Relaxed surfaces of ZnCN2 (I-4m2)

Miller indices refer to the conventional cell with roughly a = 3.3 Å, c = 9.4 Å. A slab's termination, or an adsorbate's site, needn't be the most stable one. Unless it was free, the lattice is the bulk crystal's, which may come from another functional.

A (100) slab (7 C, 14 N and 7 Zn atoms), relaxed in r2SCAN+rVV10:
28
Lattice="3.3228 0 0 0 9.2778 0 0 0 23.9083" pbc="T T F"
N 0 1.348 6.722
C 0 0.09 6.908
N 0 8.194 7.065
Zn 1.661 2.137 7.213
Zn 0 6.981 8.544
C 1.661 4.652 8.612
N 1.661 5.869 8.582
N 1.661 3.426 8.65
N 0 1.186 10.224
Zn 1.661 2.286 10.303
N 0 8.016 10.296
C 0 9.235 10.271
N 1.661 3.373 11.954
C 1.661 4.598 11.954
N 1.661 5.819 11.954
Zn 0 6.926 11.954
Zn 1.661 2.286 13.605
N 0 8.016 13.612
C 0 9.235 13.638
N 0 1.186 13.684
N 1.661 3.426 15.258
C 1.661 4.652 15.296
N 1.661 5.869 15.326
Zn 0 6.981 15.365
Zn 1.661 2.137 16.696
N 0 8.194 16.843
C 0 0.09 17
N 0 1.348 17.186

A (112) slab (7 C, 14 N and 7 Zn atoms), relaxed in r2SCAN+rVV10:
28
Lattice="4.6991 0 0 0 5.2 0 0 0 27.6215" pbc="T T F"
N 4.378 2.178 6.847
C 4.568 3.211 7.425
Zn 3.755 0.663 7.747
N 0.104 4.303 7.978
N 2.333 0.94 9.079
C 2.344 2.031 9.635
Zn 1.19 4.591 9.589
N 2.368 3.121 10.184
N 0.017 5.065 11.147
C 0.021 0.952 11.707
Zn 3.552 3.558 11.724
N 0.024 2.042 12.264
N 2.371 3.999 13.262
Zn 1.194 2.492 13.811
C 2.37 5.092 13.811
N 2.371 0.985 14.36
N 0.024 2.941 15.358
Zn 3.552 1.425 15.898
C 0.021 4.031 15.915
N 0.017 5.119 16.474
N 2.368 1.863 17.437
Zn 1.19 0.392 18.032
C 2.344 2.953 17.987
N 2.333 4.044 18.542
N 0.104 0.68 19.643
Zn 3.755 4.321 19.875
C 4.568 1.773 20.197
N 4.378 2.806 20.775
